Relaxed structures from a DFT study of an O vacancy holding one H in amorphous In-Ga oxide (In:Ga = 2:1)

They can include metastable forms and reference structures, such as a clean host or a free molecule. Learned potentials proposed many of the starting structures, and made any amorphous part.

A periodic cell (Ga24HIn48O107, charge -1), relaxed in HSE06:
180
Lattice="13.109 0 0 0 13.109 0 0 0 13.109" pbc="T T T"
In 3.712 10.238 0.006
In 10.437 1.052 0.114
O 6.338 0.884 0.174
O 1.641 9.853 0.215
In 0.289 11.39 0.401
In 4.296 0.949 0.502
O 8.902 12.606 0.51
O 8.759 2.128 0.792
O 4.282 3.074 0.817
O 7.083 4.261 0.809
Ga 10.624 9.277 0.82
O 3.545 12.147 0.776
O 0.693 5.105 0.887
O 11.339 7.549 1.011
O 0.915 2.014 1.107
O 10.792 4.618 1.06
In 7.014 9.654 1.067
O 4.851 9.357 1.431
In 4.656 7.245 1.527
In 12.622 3.63 1.617
In 0.39 7.097 1.682
O 11.935 10.301 1.672
In 8.977 3.908 1.771
In 2.628 4.617 1.771
O 9.185 9.964 1.808
In 7.466 0.397 1.859
Ga 5.674 3.812 1.971
O 6.478 11.557 1.966
O 2.605 6.921 2.092
In 10.26 11.895 2.088
O 11.235 0.632 2.187
O 8.812 6.002 2.165
O 0.995 12.266 2.166
O 6.595 7.772 2.318
Ga 10.592 6.497 2.353
Ga 2.807 12.345 2.449
O 4.51 5.185 2.516
O 3.74 0.811 2.739
In 0.167 0.987 2.732
O 6.255 2.327 3.006
O 12.165 5.821 3.047
O 0.725 8.586 3.064
O 1.575 3.608 3.204
O 8.815 0.046 3.418
O 12.039 2.826 3.411
Ga 7.522 6.66 3.385
O 10.094 7.942 3.52
In 5.508 10.843 3.634
O 3.362 11.038 3.62
O 9.207 3.286 3.668
O 6.598 5.035 3.658
In 12.557 10.015 3.739
Ga 9.329 9.668 3.776
In 2.445 7.805 3.968
O 10.682 10.95 3.978
In 10.352 1.634 4.114
O 7.655 10.412 4.204
In 4.899 1.278 4.429
Ga 4.851 5.526 4.542
O 1.026 1.055 4.58
In 7.442 3.408 4.644
In 12.323 4.477 4.735
O 4.327 7.291 4.715
Ga 1.966 2.715 4.776
O 0.581 11.426 4.824
O 5.884 12.619 4.852
O 3.429 4.432 5.117
O 7.768 7.197 5.104
O 1.332 6.559 5.204
Ga 2.303 10.909 5.173
In 8.043 12.397 5.283
O 11.382 0.453 5.434
O 5.272 9.859 5.53
In 10.259 7.515 5.573
O 12.091 8.891 5.59
O 2.406 9.118 5.651
O 3.381 1.941 5.802
O 9.407 9.392 5.751
Ga 0.029 13.042 5.826
O 8.786 1.325 5.859
O 6.096 2.417 5.856
O 0.863 3.769 5.933
O 11.357 5.865 5.94
In 7.333 9.271 6.02
O 11.156 3.169 6.07
O 5.66 5.357 6.236
O 8.162 4.414 6.344
Ga 2.002 5.223 6.262
O 3.06 11.994 6.392
In 0.646 8.039 6.572
In 11.066 10.495 6.639
In 4.351 8.316 6.663
Ga 7.289 6.12 6.77
In 4.564 3.612 6.905
O 7.139 11.271 6.935
In 5.096 11.66 6.871
O 9.582 11.935 6.937
Ga 10.21 0.573 6.969
In 10.082 4.631 7.125
O 12.467 11.918 7.212
O 0.756 1.061 7.3
O 9.117 6.917 7.284
O 6.416 7.927 7.351
In 7.6 2.399 7.472
In 2.839 0.625 7.557
In 12.558 2.865 7.692
O 3.183 5.019 7.685
O 0.877 6.298 7.78
O 4.932 0.35 7.89
O 0.744 9.571 7.913
O 3.197 7.882 8.33
O 10.78 9.214 8.291
O 8.507 0.717 8.401
O 11.227 1.215 8.379
O 4.476 10.24 8.35
O 5.918 3.191 8.533
O 9.028 3.425 8.667
In 8.101 11.791 8.74
H 1.482 3.921 8.832
O 7.06 5.842 8.804
Ga 10.16 7.538 8.786
O 10.576 5.646 8.948
Ga 2.531 6.266 8.882
In 2.499 10.029 8.943
O 3.331 2.082 9.008
In 13.005 12.962 8.966
Ga 7.032 7.799 9.147
In 12.701 5.414 9.302
O 2.053 12.245 9.251
O 7.477 9.794 9.367
In 12.511 9.473 9.499
In 5.176 1.19 9.823
Ga 1.834 2.773 9.775
Ga 5.985 4.585 9.818
In 9.649 1.778 9.887
O 11.859 7.53 9.959
O 8.742 7.608 10.02
O 0.49 1.537 10.124
In 8.939 5.099 10.118
O 12.123 11.419 10.095
O 6.339 12.375 10.056
In 5.567 10.373 10.227
O 4.414 5.489 10.383
O 1.485 5.998 10.358
O 5.73 8.173 10.412
O 1.239 9.389 10.497
O 9.142 11.462 10.737
O 7.861 1.31 11.011
Ga 2.646 12.48 11.027
O 5.488 2.957 11.088
O 3.695 10.898 11.124
O 10.774 0.672 11.191
In 8.567 9.415 11.249
O 9.624 3.398 11.322
O 7.233 4.845 11.266
Ga 10.858 11.939 11.28
Ga 4.689 7.042 11.42
O 3.817 0.73 11.494
O 12.363 5.13 11.527
O 1.873 3.322 11.584
In 3.889 3.9 11.942
In 7.48 12.567 11.912
In 11.427 7.182 11.951
Ga 1.659 8.537 12.007
Ga 1.171 5.407 12.122
O 9.721 5.917 12.061
O 10.633 9.257 12.083
O 1.179 12.73 12.126
In 0.534 1.641 12.216
O 3.457 8.189 12.157
O 6.796 10.562 12.181
In 7.357 2.808 12.281
Ga 10.911 4.228 12.31
O 0.48 7.291 12.631
O 11.849 2.619 12.885
O 2.944 5.422 12.89
In 7.693 6.269 12.931
O 5.606 6.538 12.938
O 8.098 8.285 12.962
O 11.487 12.103 13.018

A periodic cell (Ga24In48O108), relaxed in r2SCAN:
180
Lattice="13.109 0 0 0 13.109 0 0 0 13.109" pbc="T T T"
O 5.638 6.642 0.036
O 6.344 0.859 0.147
In 10.458 1.067 0.132
O 1.589 9.81 0.208
In 3.692 10.19 0.168
In 0.318 11.423 0.42
O 8.931 12.607 0.526
In 4.314 0.828 0.574
O 0.757 5.101 0.75
O 8.751 2.131 0.752
O 4.216 2.945 0.792
O 7.055 4.227 0.808
Ga 10.564 9.357 0.807
O 11.327 7.646 0.944
O 3.485 12.106 0.937
O 10.78 4.666 1.031
O 0.959 2.106 1.085
In 7.065 9.672 1.138
In 12.611 3.69 1.526
In 0.452 7.196 1.486
In 2.641 4.6 1.667
O 4.854 9.38 1.654
O 11.893 10.379 1.667
In 8.972 3.898 1.763
In 7.459 0.412 1.883
Ga 5.639 3.672 1.893
In 4.755 7.241 1.866
O 9.183 10.043 1.865
O 2.589 6.835 1.976
O 6.455 11.597 2.006
O 8.797 5.996 2.11
O 11.233 0.73 2.228
Ga 10.599 6.523 2.247
In 10.262 11.97 2.206
O 0.929 12.286 2.239
O 6.735 7.847 2.423
O 4.531 5.043 2.465
Ga 2.732 12.389 2.602
In 0.17 1.083 2.727
O 3.655 0.876 2.82
O 12.284 5.987 2.813
O 6.275 2.228 2.967
O 0.767 8.587 2.993
O 1.531 3.806 3.281
O 8.833 0.052 3.436
O 12.076 2.978 3.41
Ga 7.584 6.622 3.444
O 10.057 7.912 3.462
In 5.476 10.743 3.642
O 9.202 3.323 3.669
O 6.616 5.015 3.74
In 12.596 10.011 3.679
O 3.361 11.094 3.741
Ga 9.329 9.649 3.791
In 2.313 7.545 3.924
O 10.716 10.929 4.065
In 10.434 1.774 4.198
O 7.654 10.416 4.226
O 4.336 7.137 4.264
In 12.787 4.762 4.432
In 4.862 1.239 4.499
Ga 4.85 5.336 4.498
O 1.037 1.083 4.565
In 7.424 3.282 4.623
Ga 2.099 2.732 4.763
O 0.656 11.335 4.855
O 5.807 12.537 4.946
O 3.705 3.978 5.013
O 1.242 6.285 5.23
O 7.77 7.165 5.164
Ga 2.357 10.741 5.259
In 7.989 12.399 5.278
O 11.443 0.49 5.468
In 10.353 7.44 5.503
O 12.104 8.832 5.488
O 2.428 8.903 5.549
O 11.271 5.62 5.589
O 5.25 9.681 5.555
O 9.419 9.304 5.732
O 8.684 1.344 5.812
Ga 0.066 12.904 5.78
O 3.299 1.689 5.903
O 6.016 2.416 5.886
O 0.828 3.645 5.931
In 7.348 9.255 6.037
O 10.87 2.957 6.221
O 7.996 4.412 6.343
O 5.379 5.761 6.309
In 4.498 7.857 6.444
In 0.666 8.093 6.506
In 11.017 10.492 6.52
O 3.006 11.673 6.681
Ga 1.431 5.182 6.8
Ga 7.211 6.122 6.771
O 9.553 11.96 6.887
Ga 10.128 0.628 6.962
In 4.3 3.398 7.03
In 10.012 4.657 7.034
O 7.139 11.222 6.973
In 5.106 11.557 6.977
In 12.565 2.497 7.228
O 9.274 6.795 7.238
O 12.426 11.835 7.194
O 0.782 0.857 7.259
O 6.524 7.929 7.421
In 7.538 2.442 7.464
In 2.845 0.5 7.694
O 2.971 4.956 7.738
O 0.386 6.423 7.675
O 0.802 9.654 7.801
O 4.924 0.331 8.045
O 3.222 7.775 8.115
O 10.839 9.192 8.201
O 8.493 0.727 8.364
O 11.234 1.181 8.38
O 5.846 3.224 8.517
O 0.317 3.829 8.611
O 4.587 10.248 8.565
O 8.976 3.468 8.666
Ga 10.239 7.512 8.724
O 3.078 2.354 8.762
O 7.09 5.83 8.787
In 2.575 10.074 8.761
In 8.129 11.752 8.758
O 10.715 5.546 8.919
In 12.955 12.889 8.954
Ga 3.038 6.235 9.09
Ga 7.059 7.799 9.214
O 2.096 12.255 9.316
In 12.568 9.524 9.397
O 7.519 9.745 9.437
In 12.759 5.68 9.456
Ga 1.518 2.812 9.575
In 9.607 1.81 9.85
Ga 5.992 4.614 9.818
In 5.476 1.148 9.926
O 8.83 7.546 9.979
O 11.847 7.621 9.976
O 0.453 1.408 10.127
In 8.944 5.17 10.078
O 6.419 12.287 10.112
O 12.14 11.399 10.151
O 4.437 5.645 10.255
O 1.618 6.069 10.273
O 1.334 9.429 10.363
In 5.59 10.309 10.407
O 5.828 8.099 10.575
O 9.146 11.478 10.744
O 7.642 1.372 10.869
O 5.503 3.062 11.039
Ga 2.719 12.515 11.073
O 10.63 0.668 11.184
O 9.552 3.408 11.331
O 7.22 4.96 11.281
In 8.604 9.402 11.27
Ga 10.858 11.932 11.317
O 1.69 3.393 11.38
O 3.805 11.017 11.357
O 3.829 0.9 11.479
O 12.368 5.18 11.516
Ga 4.717 6.998 11.611
In 3.734 3.528 11.875
Ga 1.695 8.597 11.893
In 7.538 12.566 11.948
Ga 1.253 5.395 12.023
O 9.744 5.934 12.039
In 11.397 7.265 11.953
O 10.66 9.405 12.067
In 0.512 1.629 12.196
In 7.401 2.885 12.241
O 3.476 8.238 12.152
O 1.288 12.774 12.214
Ga 10.886 4.274 12.262
O 6.853 10.533 12.266
O 0.513 7.317 12.48
O 3.065 5.295 12.707
O 11.838 2.656 12.831
In 7.71 6.305 13
O 8.26 8.304 13.044
O 11.578 12.244 13.002

A periodic cell (Ga24HIn48O107, charge +1), relaxed in r2SCAN:
180
Lattice="13.109 0 0 0 13.109 0 0 0 13.109" pbc="T T T"
O 6.378 0.824 0.115
In 3.702 10.195 0.076
In 10.415 1.088 0.187
O 1.613 9.774 0.191
In 0.353 11.381 0.412
O 8.995 12.57 0.544
In 4.366 0.797 0.604
O 8.693 2.138 0.767
O 4.223 2.905 0.764
O 7.043 4.257 0.783
O 0.724 5.102 0.765
Ga 10.534 9.363 0.791
O 11.338 7.669 0.935
O 3.563 12.068 0.945
O 10.786 4.7 1.027
O 0.902 2.064 1.128
In 7.064 9.706 1.101
In 12.596 3.672 1.543
In 0.45 7.179 1.464
In 2.633 4.587 1.627
O 4.862 9.402 1.571
O 11.83 10.486 1.608
In 8.967 3.929 1.724
Ga 5.617 3.673 1.834
In 4.756 7.282 1.775
In 7.478 0.422 1.863
O 2.613 6.849 1.937
O 9.168 10.029 1.888
O 6.472 11.616 2.015
O 8.794 6.027 2.067
Ga 10.609 6.524 2.224
O 0.952 12.25 2.232
O 11.214 0.727 2.264
In 10.227 11.972 2.295
O 6.737 7.865 2.351
O 4.509 5.022 2.478
Ga 2.753 12.353 2.578
In 0.153 1.023 2.749
O 3.661 0.854 2.807
O 12.287 6.008 2.831
O 6.27 2.259 2.938
O 0.775 8.664 2.883
O 1.573 3.766 3.271
O 12.12 2.985 3.448
Ga 7.606 6.686 3.409
O 8.808 0.074 3.453
O 10.048 7.893 3.471
O 9.257 3.372 3.637
O 6.618 5.086 3.702
In 12.613 10.023 3.673
In 5.5 10.782 3.65
In 2.349 7.703 3.842
Ga 9.318 9.623 3.8
O 3.38 11.102 3.76
O 10.734 10.884 4.089
In 10.47 1.824 4.219
O 4.38 7.282 4.231
O 7.676 10.45 4.252
In 4.88 1.237 4.45
Ga 4.843 5.487 4.401
In 7.46 3.358 4.539
In 12.8 4.795 4.462
O 1.06 1.042 4.574
Ga 1.996 2.701 4.766
O 0.64 11.373 4.847
O 5.815 12.579 4.972
O 1.279 6.387 5.093
O 7.727 7.235 5.133
O 3.419 4.49 5.179
Ga 2.339 10.809 5.274
In 8.005 12.435 5.303
O 11.409 0.428 5.41
In 10.438 7.473 5.504
O 12.195 8.81 5.53
O 2.44 8.975 5.532
O 11.273 5.625 5.59
O 5.271 9.773 5.567
O 9.442 9.304 5.747
O 8.733 1.392 5.811
O 6.056 2.474 5.778
Ga 0.048 12.951 5.785
O 3.37 1.932 5.856
O 0.857 3.696 5.956
In 7.369 9.306 6.064
O 10.991 2.941 6.28
O 8.028 4.425 6.297
O 5.465 5.717 6.252
Ga 1.92 5.197 6.426
In 4.501 7.982 6.402
In 11.052 10.497 6.501
In 0.791 8 6.585
Ga 7.284 6.172 6.733
O 2.985 11.801 6.671
In 4.635 3.729 6.785
Ga 10.187 0.663 6.936
O 9.583 11.983 6.908
In 10.034 4.647 7
O 7.127 11.284 6.986
In 5.086 11.617 6.993
O 9.27 6.803 7.201
O 12.465 11.838 7.183
O 0.754 0.939 7.255
In 7.581 2.472 7.42
O 6.5 7.947 7.392
In 12.644 2.721 7.466
In 2.812 0.662 7.642
O 0.625 6.139 7.562
O 3.093 7.485 7.82
O 0.831 9.625 7.819
O 3.012 4.634 7.871
O 4.83 0.411 8.087
O 10.838 9.209 8.195
O 8.454 0.761 8.353
O 11.214 1.189 8.402
O 5.857 3.248 8.465
O 4.523 10.194 8.502
H 2.869 3.229 8.589
O 8.991 3.511 8.638
Ga 10.25 7.52 8.687
In 8.197 11.765 8.736
O 7.103 5.845 8.755
In 2.513 10.299 8.811
O 10.756 5.559 8.861
In 12.92 12.909 8.916
Ga 3.005 6.117 9.033
O 2.677 2.38 9.073
Ga 7.076 7.8 9.18
O 2.088 12.392 9.315
In 12.804 5.684 9.355
In 12.557 9.541 9.396
O 7.549 9.747 9.379
Ga 0.934 2.87 9.725
In 9.585 1.852 9.819
Ga 5.978 4.638 9.81
In 5.573 1.171 9.922
O 8.854 7.547 9.949
O 11.902 7.601 9.92
In 8.955 5.2 10.059
O 12.117 11.421 10.119
O 6.459 12.288 10.055
O 4.456 5.726 10.174
O 1.611 5.975 10.243
O 0.169 1.308 10.289
In 5.622 10.325 10.336
O 1.319 9.492 10.381
O 5.865 8.141 10.546
O 9.181 11.452 10.729
O 7.579 1.422 10.84
O 5.442 3.123 10.988
Ga 2.777 12.586 11.06
O 10.342 0.66 11.25
In 8.627 9.409 11.233
O 9.53 3.438 11.316
O 7.221 4.99 11.255
O 3.83 11.052 11.264
Ga 10.883 12.006 11.303
O 12.35 5.167 11.447
O 3.877 0.965 11.486
O 1.459 3.325 11.471
Ga 4.741 7.022 11.535
In 3.579 3.294 11.806
In 11.425 7.273 11.92
Ga 1.688 8.571 11.866
In 7.604 12.581 11.907
Ga 1.206 5.299 12.013
O 9.758 5.96 12.019
O 10.694 9.417 12.049
O 3.477 8.231 12.083
In 7.366 2.934 12.214
Ga 10.882 4.286 12.249
O 6.874 10.565 12.226
In 0.354 1.407 12.337
O 1.453 12.736 12.294
O 0.513 7.288 12.445
O 3.024 5.131 12.651
O 11.853 12.532 12.839
O 11.773 2.661 12.867
In 7.716 6.342 12.984
O 8.287 8.337 13.017
O 5.631 6.644 13.084

A periodic cell (Ga24HIn48O107, charge +1), relaxed in HSE06:
180
Lattice="13.109 0 0 0 13.109 0 0 0 13.109" pbc="T T T"
In 3.673 10.19 0.031
O 6.396 0.763 0.147
In 10.412 1.083 0.204
O 1.597 9.79 0.181
In 0.358 11.405 0.414
In 4.392 0.781 0.605
O 9.011 12.573 0.571
O 8.697 2.159 0.733
O 4.254 2.877 0.753
O 7.058 4.271 0.78
O 0.71 5.09 0.77
Ga 10.563 9.385 0.825
O 3.578 12.057 0.909
O 10.775 4.685 1.004
O 11.323 7.672 0.955
O 0.863 2.064 1.12
In 7.027 9.676 1.089
O 4.862 9.334 1.426
In 12.572 3.667 1.529
In 0.432 7.155 1.476
In 2.62 4.598 1.639
O 11.841 10.519 1.625
In 8.976 3.928 1.726
In 4.736 7.256 1.711
Ga 5.618 3.677 1.823
In 7.481 0.366 1.872
O 2.602 6.846 1.948
O 9.168 10.016 1.896
O 6.463 11.553 2.043
O 8.821 6.005 2.152
O 0.992 12.27 2.211
O 11.219 0.725 2.282
Ga 10.603 6.551 2.267
O 6.696 7.822 2.333
In 10.226 11.981 2.333
O 4.507 5.03 2.455
Ga 2.792 12.327 2.55
In 0.156 1.014 2.732
O 3.713 0.81 2.796
O 12.278 5.995 2.829
O 6.255 2.284 2.948
O 0.751 8.64 2.888
O 1.602 3.758 3.271
O 12.125 3.023 3.442
Ga 7.576 6.682 3.417
O 8.771 0.031 3.461
O 10.093 7.928 3.5
O 9.218 3.3 3.617
O 6.592 5.089 3.713
In 12.62 10.01 3.695
In 5.533 10.827 3.726
O 3.409 11.078 3.738
In 2.339 7.705 3.845
Ga 9.322 9.632 3.813
O 10.747 10.877 4.098
In 10.524 1.892 4.287
O 4.353 7.285 4.261
O 7.689 10.457 4.294
In 4.89 1.252 4.446
Ga 4.831 5.501 4.397
In 7.442 3.38 4.534
In 12.8 4.812 4.469
O 1.025 1.063 4.564
Ga 1.985 2.701 4.766
O 0.657 11.383 4.828
O 5.834 12.609 4.991
O 1.279 6.396 5.103
O 7.716 7.256 5.128
O 3.434 4.508 5.193
Ga 2.36 10.822 5.259
In 8.01 12.446 5.328
O 11.404 0.435 5.425
In 10.464 7.498 5.522
O 2.426 8.992 5.516
O 11.274 5.65 5.582
O 12.216 8.823 5.556
O 5.281 9.777 5.596
O 8.765 1.377 5.843
O 3.375 1.937 5.826
O 6.069 2.481 5.784
O 9.448 9.308 5.764
Ga 0.046 12.949 5.774
O 0.861 3.712 5.947
In 7.38 9.316 6.086
O 11.038 2.995 6.259
O 8.05 4.434 6.282
O 5.485 5.723 6.251
Ga 1.927 5.204 6.426
In 4.52 7.967 6.39
In 11.051 10.493 6.517
In 0.822 8.016 6.601
O 3.023 11.849 6.616
Ga 7.299 6.182 6.727
In 4.654 3.752 6.78
O 9.577 11.963 6.938
Ga 10.19 0.625 6.952
In 10.046 4.667 6.989
O 7.119 11.299 7.003
In 5.084 11.623 7.031
O 0.756 0.933 7.243
O 9.277 6.809 7.194
O 12.466 11.834 7.169
In 7.602 2.482 7.414
O 6.511 7.957 7.396
In 12.656 2.725 7.464
In 2.817 0.664 7.62
O 0.64 6.159 7.579
O 3.109 7.448 7.783
O 3.013 4.616 7.865
O 0.867 9.614 7.862
O 4.817 0.41 8.118
O 10.873 9.179 8.18
O 8.441 0.765 8.374
O 11.209 1.194 8.392
O 5.88 3.267 8.446
O 4.502 10.22 8.53
H 2.854 3.214 8.566
O 9.016 3.513 8.616
Ga 10.246 7.52 8.694
O 7.116 5.854 8.759
In 8.185 11.774 8.754
O 10.762 5.577 8.853
In 2.511 10.303 8.894
In 12.925 12.906 8.898
O 2.662 2.365 9.039
Ga 2.993 6.1 9.019
Ga 7.081 7.81 9.181
O 2.084 12.394 9.311
In 12.802 5.72 9.364
In 12.555 9.54 9.399
O 7.555 9.759 9.393
Ga 0.937 2.842 9.718
In 9.584 1.854 9.811
Ga 5.973 4.64 9.798
In 5.575 1.169 9.935
O 8.852 7.559 9.946
In 8.96 5.199 10.038
O 11.892 7.613 9.954
O 4.459 5.743 10.148
O 12.086 11.427 10.081
O 6.466 12.295 10.069
O 1.609 5.957 10.247
O 0.153 1.292 10.284
In 5.635 10.343 10.34
O 1.282 9.503 10.417
O 5.859 8.165 10.529
O 9.185 11.451 10.736
O 7.558 1.427 10.859
O 5.426 3.128 10.97
Ga 2.777 12.602 11.057
O 7.231 4.967 11.233
O 3.814 11.05 11.233
O 10.293 0.667 11.265
O 9.536 3.448 11.277
In 8.614 9.415 11.253
Ga 10.883 12.035 11.282
O 12.35 5.152 11.436
O 3.895 0.958 11.488
O 1.472 3.297 11.456
Ga 4.728 7.048 11.495
In 3.586 3.278 11.826
In 11.395 7.272 11.943
Ga 1.647 8.557 11.884
In 7.625 12.586 11.912
Ga 1.191 5.263 12.013
O 9.745 5.953 12.006
O 3.436 8.22 12.033
O 10.654 9.388 12.085
In 7.397 2.953 12.203
Ga 10.877 4.277 12.236
O 6.896 10.581 12.225
In 0.341 1.407 12.327
O 1.454 12.753 12.287
O 0.48 7.279 12.468
O 2.992 5.084 12.67
O 11.865 12.543 12.811
O 11.761 2.647 12.854
In 7.676 6.322 12.94
O 5.593 6.594 13.031
O 8.197 8.305 12.99

A periodic cell (Ga24HIn48O107, charge +1), relaxed in r2SCAN:
180
Lattice="13.109 0 0 0 13.109 0 0 0 13.109" pbc="T T T"
In 10.469 1.087 0.1
O 5.655 6.648 0.07
In 3.721 10.169 0.15
O 6.363 0.853 0.165
O 1.611 9.819 0.174
In 0.332 11.425 0.389
O 8.949 12.623 0.529
In 4.338 0.805 0.585
O 8.776 2.166 0.729
O 0.786 5.122 0.688
O 4.236 2.924 0.768
O 7.066 4.25 0.818
Ga 10.602 9.331 0.776
O 10.776 4.7 0.947
O 11.343 7.621 0.9
O 3.528 12.075 0.932
O 1 2.174 1.01
In 7.097 9.665 1.159
In 0.473 7.192 1.431
In 12.608 3.736 1.464
In 2.661 4.589 1.617
O 4.904 9.373 1.64
In 9.003 3.928 1.75
O 11.911 10.372 1.653
O 9.219 10.027 1.845
In 7.493 0.418 1.887
Ga 5.639 3.64 1.869
O 2.638 6.837 1.909
In 4.822 7.243 1.916
O 6.506 11.599 2.027
O 11.278 0.717 2.151
O 8.834 6.006 2.162
Ga 10.633 6.541 2.248
In 10.31 11.944 2.154
O 0.96 12.307 2.192
O 6.79 7.873 2.529
In 0.227 1.116 2.632
O 4.516 4.946 2.555
Ga 2.754 12.364 2.584
O 3.687 0.854 2.8
O 12.324 5.955 2.753
O 0.775 8.617 2.913
O 6.31 2.221 2.957
O 12.107 2.968 3.335
O 1.576 3.766 3.253
O 8.896 0.068 3.426
Ga 7.633 6.611 3.522
O 10.156 7.944 3.472
O 9.248 3.318 3.651
In 12.601 9.98 3.694
In 5.523 10.759 3.65
O 3.399 11.096 3.745
O 6.609 5.052 3.822
In 2.364 7.66 3.819
Ga 9.368 9.64 3.788
In 10.466 1.711 4.016
O 10.741 10.917 4.067
O 4.369 7.183 4.194
O 7.724 10.429 4.251
In 12.81 4.747 4.395
O 1.043 1.058 4.497
In 4.894 1.212 4.473
Ga 4.801 5.364 4.52
In 7.46 3.274 4.599
Ga 2.025 2.686 4.75
O 0.666 11.343 4.824
O 5.867 12.552 4.966
O 1.28 6.36 5.058
O 11.428 0.426 5.309
O 3.413 4.312 5.279
O 7.964 7.103 5.267
Ga 2.36 10.77 5.251
In 8.056 12.447 5.302
O 11.143 5.49 5.387
In 10.42 7.409 5.513
O 2.467 8.928 5.52
O 12.14 8.807 5.558
O 5.314 9.715 5.552
Ga 0.066 12.955 5.723
O 8.647 1.452 5.794
O 3.31 1.744 5.822
O 5.937 2.529 5.826
O 9.479 9.285 5.792
O 0.84 3.688 5.912
In 7.407 9.29 6.058
O 10.991 2.8 6.334
O 7.99 4.442 6.331
O 5.332 5.876 6.297
Ga 1.881 5.195 6.41
In 4.509 7.95 6.411
In 0.746 8.028 6.508
In 11.008 10.596 6.479
O 3.042 11.681 6.674
Ga 10.268 0.83 6.825
Ga 7.124 6.091 6.757
O 9.592 12.138 6.849
In 10.025 4.544 6.918
O 7.193 11.231 6.99
In 5.154 11.589 6.993
In 4.247 3.324 7.1
O 0.777 0.894 7.199
O 12.47 11.862 7.153
In 7.481 2.443 7.434
O 9.752 6.704 7.431
O 6.588 7.941 7.41
In 12.729 2.71 7.476
O 0.543 6.195 7.475
In 2.821 0.488 7.682
O 0.811 9.62 7.774
O 2.971 4.886 7.858
O 4.924 0.378 8.016
O 3.195 7.774 8.032
O 8.322 0.759 8.396
O 11.209 1.188 8.416
O 10.707 9.593 8.375
O 5.836 3.245 8.514
O 4.61 10.229 8.54
O 8.924 3.489 8.624
O 3.033 2.326 8.746
Ga 10.19 7.892 8.729
In 2.584 10.115 8.736
O 7.106 5.845 8.758
In 8.184 11.78 8.758
In 12.917 12.942 8.906
O 11.035 4.877 8.955
Ga 3.096 6.263 9.062
Ga 7.038 7.823 9.219
In 12.935 5.779 9.333
O 2.115 12.252 9.302
Ga 1.406 2.894 9.424
H 11.114 3.998 9.352
In 12.592 9.617 9.372
O 7.538 9.75 9.446
In 9.534 1.777 9.815
Ga 5.989 4.619 9.825
O 11.801 7.581 9.76
In 5.54 1.142 9.915
O 8.835 7.548 9.948
In 8.934 5.213 9.997
O 0.478 1.409 10.095
O 6.425 12.282 10.122
O 4.481 5.7 10.229
O 12.227 11.464 10.195
O 1.673 6.181 10.259
O 1.337 9.422 10.325
In 5.596 10.318 10.404
O 5.848 8.108 10.606
O 9.161 11.492 10.749
O 7.64 1.372 10.914
O 5.524 3.077 11.027
Ga 2.725 12.539 11.06
O 10.62 0.693 11.165
O 9.583 3.437 11.235
O 1.652 3.445 11.254
O 7.241 4.983 11.265
In 8.596 9.429 11.294
O 3.815 11.037 11.343
Ga 10.876 11.969 11.289
O 12.413 5.209 11.404
O 3.834 0.946 11.481
Ga 4.725 6.981 11.638
In 3.69 3.384 11.823
O 9.786 5.955 11.918
In 11.449 7.266 11.867
Ga 1.712 8.607 11.863
Ga 1.29 5.367 11.963
O 10.685 9.351 12.015
In 7.542 12.566 11.967
In 0.525 1.654 12.141
O 3.488 8.24 12.128
In 7.409 2.914 12.242
Ga 10.91 4.298 12.183
O 1.315 12.802 12.218
O 6.874 10.531 12.281
O 0.498 7.347 12.421
O 3.104 5.218 12.644
O 11.851 2.684 12.778
In 7.724 6.302 12.971
O 8.275 8.288 13.048
O 11.575 12.232 12.987
